Relaxed point defects in AlIn4N5 (P21)

Each is one defect in a periodic cell, named by the atoms that it adds and removes. Nearby atoms may have rearranged, and its site needn't be the most stable one. Unless it was free, the lattice is the bulk crystal's, which may come from another functional.

One N vacancy (Al8In32N39), relaxed in r2SCAN:
79
Lattice="-11.9502 0 0.0114 8.9521 5.5715 8.6228 -8.9521 5.5715 -8.6228" pbc="T T T"
In -12.954 5.566 -8.611
In -15.849 5.574 -6.964
In -9.878 5.575 -6.985
N -13.887 4.686 -6.878
N -7.922 4.687 -6.89
N -16.89 4.94 -5.198
N -10.903 4.98 -5.189
In -12.971 5.573 -5.15
In -6.982 5.571 -5.169
In -7.939 2.798 -3.463
In -8.024 8.333 -3.455
In -13.926 8.367 -3.453
In -13.913 2.78 -3.447
In -9.967 5.61 -3.376
In -3.996 5.56 -3.384
N -4.017 7.721 -3.409
N -13.859 4.951 -3.272
N -7.902 4.98 -3.285
N -12.968 1.898 -1.715
N -7.019 1.897 -1.741
N -11.156 4.986 -1.692
N -5.205 4.96 -1.693
Al -12.967 5.583 -1.724
Al -7 5.583 -1.72
N -12.955 7.479 -1.743
N -7.041 7.479 -1.747
In -10.99 8.336 -1.674
In -5.062 8.36 -1.65
In -11.017 2.801 -1.628
In -5.054 2.785 -1.64
N -7.903 4.953 -0.173
N -1.924 4.962 -0.184
N -7.904 10.53 -0.17
N -1.927 10.526 -0.184
In -7.944 2.777 0.002
In -1.982 2.785 -0.009
In -9.964 5.569 0.035
In -4.002 5.57 0.012
In -7.944 8.36 0.008
In -1.973 8.353 -0.018
In -9.972 11.135 0.02
N -10.022 2.169 0.202
N -4.047 2.169 0.19
N -10.02 7.746 0.178
N -4.047 7.744 0.175
N -6.75 2.174 1.719
N -0.786 2.173 1.713
Al -4.947 2.796 1.742
Al 1.013 2.797 1.736
N -4.932 4.688 1.747
N 1.029 4.688 1.737
In -6.897 5.566 1.659
In -0.93 5.571 1.651
N -6.75 7.738 1.704
N -0.788 7.745 1.699
Al -4.951 8.363 1.734
Al 1.01 8.367 1.726
N -4.036 2.173 3.307
N 1.88 2.171 3.308
N -4.053 7.742 3.293
N 1.907 7.737 3.28
In -7.966 2.781 3.41
In -1.95 2.764 3.428
N -7.941 4.94 3.428
N -1.949 4.917 3.437
In -7.954 8.348 3.399
In -1.981 8.374 3.393
In -4.004 5.57 3.472
In 1.961 5.565 3.468
In -1.017 5.607 5.245
In 4.955 5.571 5.238
N 4.939 7.731 5.214
N -1.039 7.755 5.217
N 1.044 4.927 5.346
N -4.91 4.959 5.347
N -2.208 4.931 6.923
N 3.751 4.957 6.928
Al -4.014 5.571 6.901
Al 1.952 5.57 6.9
